Relaxed surfaces of Ba2MgF6 (P-3m1)

Miller indices refer to the conventional cell with roughly a = 5.7 Å, c = 4.5 Å. A slab's termination, or an adsorbate's site, needn't be the most stable one. Unless it was free, the lattice is the bulk crystal's, which may come from another functional.

A (0001) slab (6 Ba, 18 F and 3 Mg atoms), relaxed in r2SCAN:
27
Lattice="5.7471 0 0 -2.8736 4.9771 0 0 0 27.222" pbc="T T F"
Ba 0 3.318 8.034
F 1.423 0.822 8.09
F 4.324 0.822 8.09
F 2.874 3.334 8.09
Mg 0 0 9.136
F 0 1.705 10.174
F -1.397 4.125 10.174
F 1.397 4.125 10.174
Ba 2.874 1.659 10.285
Ba 0 3.318 12.422
F 1.46 0.843 12.566
F 4.287 0.843 12.566
F 2.874 3.292 12.566
Mg 0 0 13.611
F 0 1.686 14.656
F -1.414 4.134 14.656
F 1.414 4.134 14.656
Ba 2.874 1.659 14.8
Ba 0 3.318 16.937
F 1.476 0.852 17.048
F 4.271 0.852 17.048
F 2.874 3.272 17.048
Mg 0 0 18.086
F 0 1.643 19.132
F -1.451 4.156 19.132
F 1.451 4.156 19.132
Ba 2.874 1.659 19.188

A (01-12) slab (12 Ba, 36 F and 6 Mg atoms), relaxed in r2SCAN:
54
Lattice="5.7471 0 0 0 10.9205 0 0 0 28.6249" pbc="T T F"
F 1.547 0.272 8.066
F 4.2 0.272 8.066
Ba 2.874 9.024 8.836
F 0 9.073 8.993
Mg 0 0.124 9.186
F 0 2.155 9.478
Ba 2.874 1.873 9.647
F 1.433 6.694 9.942
F 4.314 6.694 9.942
F 1.454 10.645 10.593
F 4.293 10.645 10.593
F 2.874 4.401 10.706
Ba 0 4.473 10.83
Mg 2.874 6.376 11.196
F 2.874 8.361 11.469
Ba 0 8.413 11.568
F 1.472 2.241 12.011
F 4.275 2.241 12.011
F 1.45 5.964 12.514
F 4.297 5.964 12.514
Ba 2.874 10.749 12.911
F 0 10.824 13.062
Mg 0 1.872 13.29
F 0 3.838 13.549
Ba 2.874 3.84 13.747
F 1.414 8.538 14.019
F 4.333 8.538 14.019
F 1.459 1.54 14.606
F 4.288 1.54 14.606
Ba 0 6.238 14.878
F 2.874 6.239 15.076
Mg 2.874 8.205 15.335
F 2.874 10.174 15.563
Ba 0 10.249 15.714
F 1.423 4.113 16.111
F 4.324 4.113 16.111
F 1.401 7.837 16.614
F 4.346 7.837 16.614
Ba 2.874 1.664 17.057
F 0 1.717 17.156
Mg 0 3.702 17.429
Ba 2.874 5.605 17.795
F 0 5.677 17.919
F 1.42 10.353 18.032
F 4.328 10.353 18.032
F 1.441 3.383 18.683
F 4.307 3.383 18.683
Ba 0 8.205 18.978
F 2.874 7.922 19.147
Mg 2.874 9.954 19.439
F 2.874 1.005 19.631
Ba 0 1.053 19.789
F 1.327 9.805 20.558
F 4.42 9.805 20.558

A (01-11) slab (8 Ba, 24 F and 4 Mg atoms), relaxed in r2SCAN:
36
Lattice="5.7471 0 0 2.8736 6.7038 0 0 0 28.4783" pbc="T T F"
F 4.42 6.588 8.052
F 7.074 6.588 8.052
F 5.747 2.085 8.861
Ba 2.874 1.904 9.086
Mg 5.747 0.057 9.154
F 2.874 4.674 9.399
Ba 5.747 4.757 9.426
F 1.413 0.053 10.625
F 4.334 0.053 10.625
F 1.484 2.922 11.24
F 4.263 2.922 11.24
F 5.747 4.95 12.179
Ba 2.874 5.052 12.35
Mg 5.747 3.004 12.553
Ba 2.874 0.957 12.812
F 5.747 1.061 12.947
F 1.455 3.088 13.913
F 4.293 3.088 13.913
F 4.293 5.938 14.566
F 7.202 5.938 14.566
F 2.874 1.261 15.531
Ba 5.747 1.365 15.666
Mg 5.747 6.022 15.926
Ba 2.874 3.974 16.129
F 5.747 4.076 16.299
F 4.263 6.104 17.238
F 7.231 6.104 17.238
F 1.46 2.269 17.853
F 4.287 2.269 17.853
Ba 5.747 4.269 19.052
F 2.874 4.352 19.08
Mg 2.874 2.265 19.325
Ba 5.747 0.418 19.393
F 2.874 0.237 19.618
F 1.327 2.438 20.426
F 4.42 2.438 20.426

A (11-21) slab (10 Ba, 30 F and 5 Mg atoms), relaxed in r2SCAN with the first 14 atoms held:
45
Lattice="7.2937 0 0 0.5011 7.2765 0 0 0 27.8345" pbc="T T F"
Mg 5.531 5.163 12.112
F 7.323 4.527 12.673
F 1.513 7.067 12.741
Ba 3.516 1.013 12.77
F 4.89 3.41 12.783
F 1.142 2.22 13.862
Ba 2.515 4.617 13.875
F 5.02 5.84 13.904
F 6.003 1.103 13.972
Mg 0.501 0.468 14.533
F 2.794 7.109 15.094
F 3.777 2.372 15.161
Ba 6.282 3.594 15.19
F 7.655 5.992 15.203
F 5.997 5.341 7.414
F 3.513 1.75 7.966
Ba 5.786 3.026 8.107
F 3.371 4.412 9.014
F 6.68 0.572 9.114
Ba 4.819 6.757 9.098
F 0.894 3.183 9.171
Mg 2.74 2.607 9.588
F 2.103 0.795 10.252
F 4.534 2.019 10.346
F 6.077 4.529 10.308
Ba 1.25 5.692 10.329
F 2.234 3.237 11.448
Ba 7.064 2.002 11.469
F 6.152 6.922 11.495
F 3.725 5.798 11.56
F 7.241 1.107 16.349
F 1.494 3.675 16.281
F 3.964 4.787 16.317
Ba 5.273 7.267 16.263
Mg 3.26 3.024 17.032
F 5.123 2.469 17.464
F 2.511 1.308 17.602
F 6.718 5.039 17.632
Ba 1.948 6.146 17.563
Ba 0.238 2.507 18.66
F 2.495 3.856 18.661
F 4.468 6.431 18.705
F 7.339 7.206 19.214
Mg 6.09 5.756 19.297
F 6.599 4.285 20.28
